Relaxed structures: In0.8125Ga0.1875P0.625Sb0.375/In0.4375Al0.5625P0.625Sb0.375 on GaAs0.125Sb0.875(001)

Each layer is strained to the substrate's lattice, and an alloy is one quasirandom cell.

Bulk In0.8125Ga0.1875P0.625Sb0.375, strained in its (001) plane (3 Ga, 13 In, 10 P and 6 Sb atoms), relaxed in r2SCAN+rVV10:
32
Lattice="8.5588 0 0 0 8.5588 0 0 0 12.0419" pbc="T T T"
Ga 0.002 4.257 0.466
In 8.453 0.007 0.653
In 4.245 4.251 0.709
In 4.452 0.028 0.922
Sb 1.975 4.282 2.228
Sb 6.553 4.262 2.188
Sb 2.095 0 2.368
P 6.528 0.006 2.361
In 6.473 2.049 3.879
In 6.473 6.504 3.881
In 2.092 2.189 4.038
In 2.096 6.374 4.045
P 4.326 2.115 5.329
P 8.506 2.221 5.431
P 4.318 6.452 5.359
P 8.518 6.347 5.454
In 4.418 4.27 6.733
Ga 8.441 4.272 6.685
In 8.551 0.021 6.788
In 4.26 0.025 6.865
P 6.57 4.274 8.122
Sb 2.023 4.197 8.222
P 6.46 8.556 8.222
P 2.06 0.104 8.298
In 6.573 2.162 9.596
In 6.584 6.385 9.589
Ga 1.949 2.012 9.736
In 1.973 6.552 9.748
Sb 4.214 2.072 11.093
P 0.041 2.176 11.196
Sb 4.328 6.482 11.184
P 8.505 6.36 11.284

A superlattice of the two layers (12 Al, 4 Ga, 32 In, 28 P and 20 Sb atoms), relaxed in r2SCAN:
96
Lattice="8.5588 0 0 0 8.5588 0 0 0 35.1675" pbc="T T T"
In 4.234 4.246 0.574
In 4.361 0.02 0.8
Ga 0.032 4.222 0.88
In 8.402 0.046 1.02
Sb 6.413 4.269 2.295
P 6.327 0.01 2.448
Sb 2.136 4.254 2.374
Sb 2.161 0.02 2.495
In 6.373 2.048 3.958
In 6.376 6.513 3.962
In 2.147 6.379 4.128
In 2.153 2.18 4.174
P 8.482 2.22 5.424
P 8.502 6.351 5.439
P 4.327 2.116 5.497
P 4.303 6.459 5.502
Ga 8.433 4.275 6.671
In 8.542 0.02 6.785
In 4.414 4.281 6.842
In 4.256 0.021 6.973
P 6.598 4.279 8.141
Sb 1.988 4.199 8.24
P 2.032 0.104 8.322
P 6.481 8.557 8.251
In 6.588 2.169 9.593
In 6.601 6.385 9.584
Ga 1.933 2.015 9.737
In 1.958 6.551 9.751
Sb 4.218 2.1 11.057
Sb 4.335 6.461 11.146
P 0.037 2.175 11.188
P 8.499 6.37 11.275
Ga 0 4.262 12.449
In 8.452 0.011 12.67
In 4.265 4.255 12.745
In 4.49 0.032 12.874
Sb 1.953 4.294 14.187
Sb 6.594 4.265 14.193
Sb 2.137 8.549 14.295
P 6.523 0.01 14.357
In 6.505 2.051 15.866
In 2.091 2.176 15.932
In 6.503 6.508 15.863
In 2.09 6.387 15.974
P 4.308 2.225 17.22
P 4.312 6.349 17.265
P 0.007 2.111 17.383
P 8.558 6.467 17.427
Al 4.308 4.269 18.458
In 4.231 0.03 18.622
In 8.543 4.27 18.769
In 0.138 0.035 18.869
Sb 2.348 4.2 20.196
Sb 6.215 4.189 20.243
P 2.278 0.107 20.26
Sb 6.366 0.052 20.363
Al 2.37 1.994 21.696
In 2.343 6.564 21.696
Al 6.179 2.153 21.888
In 6.206 6.361 21.94
Sb 0.038 2.187 23.023
P 4.22 2.085 23.256
Sb 0.069 6.364 23.257
P 4.186 6.454 23.464
Al 4.131 4.234 24.503
Al 4.258 0.03 24.655
Al 0.195 4.2 24.674
In 8.53 0.073 24.802
P 2.204 4.146 25.91
Sb 6.403 4.274 25.937
P 2.273 0.112 25.982
P 6.252 0.013 26.059
Al 2.195 2.136 27.222
In 2.185 6.402 27.213
Al 6.368 2.015 27.34
Al 6.372 6.555 27.357
P 0.043 2.096 28.373
P 4.24 2.205 28.504
P 8.499 6.475 28.516
P 4.341 6.369 28.63
Al 4.272 4.25 29.756
In 8.557 4.238 29.819
In 0.157 0.062 29.947
In 4.176 0.052 29.953
Sb 6.288 4.147 31.399
Sb 2.259 4.201 31.43
P 2.175 0.106 31.521
Sb 6.439 0.09 31.518
Al 2.283 2.003 32.946
In 6.294 6.363 33.026
In 2.237 6.553 32.951
Al 6.254 2.15 33.088
P 4.243 2.066 34.348
Sb 0.01 2.181 34.416
P 4.253 6.476 34.494
Sb 0.003 6.362 34.591
